Relaxed point defects in Lu2SeS2 (Fddd)

Each is one defect in a periodic cell, named by the atoms that it adds and removes. Nearby atoms may have rearranged, and its site needn't be the most stable one. Unless it was free, the lattice is the bulk crystal's, which may come from another functional.

Cl in place of one S atom (ClLu48S47Se24, charge +1), relaxed in r2SCAN+rVV10:
120
Lattice="5.5731 7.6755 -11.5148 5.5731 -7.6755 -11.5148 -11.1462 -3.8377 -11.5148" pbc="T T T"
Lu -1.413 -4.798 -31.59
S -1.277 -2.807 -29.821
Lu 1.383 -2.871 -29.719
Lu -1.407 -0.965 -27.896
S 1.503 -4.757 -27.788
S 1.268 -1.048 -27.735
Se -1.394 -6.66 -25.915
Lu 1.393 -2.98 -25.905
Se -1.382 -2.917 -25.88
Se 4.153 -2.815 -25.906
Se -1.363 0.99 -25.881
Lu -4.185 -6.712 -25.831
Lu -4.201 0.972 -25.84
S -4.065 -8.7 -24.069
S 1.509 -4.861 -24.071
S -4.313 -4.724 -24.069
S -4.084 -1.025 -24.062
S 7.073 -1.024 -24.066
S -4.31 2.945 -24.067
Cl 1.293 -0.909 -24.046
Lu -1.498 -0.96 -23.913
Lu -4.194 -10.55 -22.151
Lu 1.389 -6.715 -22.124
Lu -4.208 -2.9 -22.127
Lu 6.958 -2.876 -22.135
S -1.276 -6.782 -22.006
S 4.288 -2.942 -22.012
S -1.519 -2.8 -22.014
S -1.247 0.894 -22.019
S 4.042 1.039 -22.013
Lu 1.4 1.076 -22.045
Se -4.186 -8.572 -20.158
Lu -1.398 -4.799 -20.243
Se 1.386 -4.728 -20.158
Se 1.388 -0.997 -20.19
Lu 4.183 -0.957 -20.243
Se -4.184 -0.903 -20.164
Se 6.955 -0.897 -20.156
Se -4.194 2.823 -20.164
Lu -1.427 2.89 -20.229
Lu -1.395 -8.628 -20.065
Se -4.185 -4.857 -20.148
Lu -6.975 -4.8 -20.065
Lu 4.177 -4.795 -20.065
Lu -1.398 -0.958 -20.059
Se 1.389 2.969 -20.118
Lu 4.205 2.878 -20.042
S -7.083 -6.783 -18.294
S -1.278 -6.639 -18.3
S -1.514 -2.941 -18.303
S -6.843 -2.812 -18.306
S 4.291 -2.804 -18.306
S -7.097 0.892 -18.31
S 4.058 0.883 -18.293
S -1.274 1.028 -18.301
S -1.526 4.731 -18.297
Lu 1.391 -6.708 -18.174
Lu -4.181 -2.864 -18.187
Lu 6.956 -2.882 -18.18
Lu 1.396 0.948 -18.151
Lu -1.372 -4.781 -16.382
Lu -6.976 -0.96 -16.386
Lu 4.181 -0.969 -16.364
Lu -1.386 2.871 -16.375
S -4.055 -4.717 -16.264
S 6.848 -1.023 -16.254
S 1.511 -8.562 -16.245
S 1.274 -4.862 -16.244
S 7.082 -4.728 -16.249
S -4.303 -1.034 -16.249
S 1.513 -0.891 -16.237
S 1.268 2.805 -16.239
S 7.087 2.951 -16.247
Lu -4.162 -6.653 -14.584
Lu 1.394 -2.878 -14.478
Lu -4.181 0.93 -14.479
Lu 6.949 0.952 -14.499
Lu 1.392 4.802 -14.484
Se -1.412 -6.782 -14.403
Se 4.175 -6.654 -14.393
Se -6.967 -2.938 -14.402
Se 4.173 -2.943 -14.392
Se -1.402 -2.812 -14.403
Se -1.396 0.897 -14.398
Se 4.177 1.022 -14.398
Se 4.173 4.744 -14.395
Lu 1.398 -6.713 -14.31
Lu -4.186 -2.86 -14.307
Lu 1.395 0.958 -14.29
S -4.066 -4.906 -12.578
S 1.267 -4.733 -12.546
S 1.504 -1.033 -12.541
S -4.304 -0.897 -12.537
S 1.267 2.954 -12.546
Lu -1.389 -4.786 -12.433
Lu -6.978 -0.961 -12.418
Lu 4.164 -0.962 -12.425
Lu -1.392 2.87 -12.417
Lu 4.167 6.722 -12.412
Lu 1.398 -2.886 -10.614
S 4.29 -6.777 -10.489
S -1.271 -2.959 -10.482
S -7.098 -2.81 -10.487
S 4.059 -2.807 -10.492
S 4.286 0.886 -10.493
S -1.52 1.03 -10.491
S 4.048 4.864 -10.494
Lu 4.178 -4.789 -8.73
Lu -1.393 -0.959 -8.727
Lu 4.166 2.875 -8.731
Se 1.396 -4.861 -8.634
Se -4.184 -1.01 -8.637
Se 1.391 -0.902 -8.645
Se 1.384 2.822 -8.646
S -1.267 -2.806 -6.784
S -1.517 0.895 -6.788
Lu 1.397 -2.871 -6.669
Lu -1.395 -0.949 -4.86
S 1.278 -1.028 -4.736
Lu 1.389 0.961 -2.973

Cl in place of one S atom (ClLu24S23Se12, charge +1), relaxed in HSE06:
60
Lattice="-11.1462 0 0 -5.5731 -11.5132 0 -5.5731 0 11.5148" pbc="T T T"
Lu -15.337 -10.569 0.916
Lu -4.182 -2.882 0.9
S -6.85 -10.619 1.016
S -12.658 -10.47 1.014
S -12.387 -6.787 1.016
Lu -9.744 -6.595 1
S -7.101 -6.643 1.024
S -6.845 -2.96 1.03
S -12.664 -2.81 1.026
Se -9.748 -8.684 2.838
Lu -6.959 -8.634 2.792
Lu -12.559 -4.789 2.798
Lu -6.965 -0.958 2.779
Se -15.32 -8.563 2.87
Se -4.179 -4.864 2.878
Se -9.752 -4.687 2.924
Se -9.753 -1.034 2.872
Se -4.183 -0.882 2.858
Lu -12.535 -8.635 2.971
Lu -6.948 -4.8 2.978
Lu -12.543 -0.952 2.954
S -12.657 -10.629 4.723
S -17.984 -10.481 4.728
S -7.084 -6.798 4.74
S -12.414 -6.643 4.727
S -12.656 -2.94 4.723
S -6.834 -2.802 4.72
Lu -15.319 -10.553 4.821
Lu -4.17 -2.851 4.83
Lu -9.749 -6.731 4.857
Lu -18.11 -8.65 6.67
Lu -12.524 -4.784 6.65
Lu -6.957 -0.971 6.655
S -9.636 -0.933 6.745
S -15.441 -8.734 6.811
S -9.627 -8.574 6.785
S -9.864 -4.883 6.786
S -15.2 -4.712 6.762
S -4.296 -1.026 6.787
Lu -15.313 -6.658 8.447
Lu -9.77 -10.56 8.545
Lu -15.334 -10.669 8.631
Se -12.566 -10.486 8.636
Se -12.554 -6.793 8.628
Se -6.956 -2.955 8.632
Lu -9.739 -2.91 8.555
Se -12.531 -2.813 8.633
Se -18.109 -10.613 8.675
Se -18.085 -6.673 8.665
Lu -9.763 -6.721 8.713
Lu -15.32 -2.865 8.726
S -9.664 -8.705 10.492
Cl -15.427 -8.59 10.499
S -15.207 -4.913 10.454
S -9.872 -4.745 10.485
S -9.635 -1.03 10.474
S -15.449 -0.89 10.484
Lu -18.213 -8.634 10.624
Lu -12.536 -4.796 10.602
Lu -6.966 -0.97 10.604

Cl in place of one S atom (ClLu24S23Se12, atomic moments summing to 0.4 μB), relaxed in HSE06:
60
Lattice="-11.1462 0 0 -5.5731 -11.5132 0 -5.5731 0 11.5148" pbc="T T T"
Lu -15.327 -10.58 0.915
Lu -4.171 -2.893 0.9
S -6.85 -10.619 1.016
S -12.651 -10.469 1.007
S -12.388 -6.785 1.015
Lu -9.738 -6.602 0.993
S -7.095 -6.64 1.015
S -6.843 -2.956 1.022
S -12.654 -2.814 1.02
Se -9.753 -8.685 2.838
Lu -6.961 -8.63 2.789
Lu -12.558 -4.791 2.802
Lu -6.96 -0.957 2.778
Se -4.181 -0.876 2.845
Se -15.325 -8.56 2.861
Se -4.179 -4.869 2.882
Se -9.752 -4.685 2.908
Se -9.753 -1.04 2.877
Lu -12.537 -8.643 2.966
Lu -6.947 -4.801 2.971
Lu -12.541 -0.966 2.952
S -12.646 -10.636 4.723
S -17.983 -10.483 4.721
S -7.073 -6.798 4.742
S -12.413 -6.655 4.729
S -12.649 -2.949 4.723
S -6.841 -2.812 4.716
Lu -15.308 -10.55 4.814
Lu -4.166 -2.841 4.826
Lu -9.739 -6.723 4.851
Lu -18.131 -8.657 6.67
Lu -12.543 -4.799 6.652
Lu -6.971 -0.985 6.651
S -9.654 -0.934 6.74
S -15.451 -8.735 6.804
S -9.649 -8.573 6.774
S -9.869 -4.876 6.776
S -15.221 -4.702 6.752
S -4.303 -1.012 6.778
Lu -15.323 -6.648 8.438
Lu -9.78 -10.558 8.541
Lu -9.751 -2.91 8.549
Lu -15.343 -10.671 8.625
Se -12.575 -10.491 8.627
Se -12.565 -6.801 8.633
Se -6.965 -2.957 8.638
Se -12.54 -2.812 8.619
Se -18.119 -10.616 8.681
Se -18.098 -6.675 8.652
Lu -9.779 -6.723 8.704
Lu -15.331 -2.867 8.712
S -9.685 -8.711 10.491
Cl -15.436 -8.592 10.496
S -15.224 -4.916 10.45
S -9.88 -4.749 10.482
S -9.659 -1.033 10.473
S -15.464 -0.897 10.478
Lu -18.232 -8.626 10.62
Lu -12.555 -4.787 10.59
Lu -6.99 -0.967 10.604
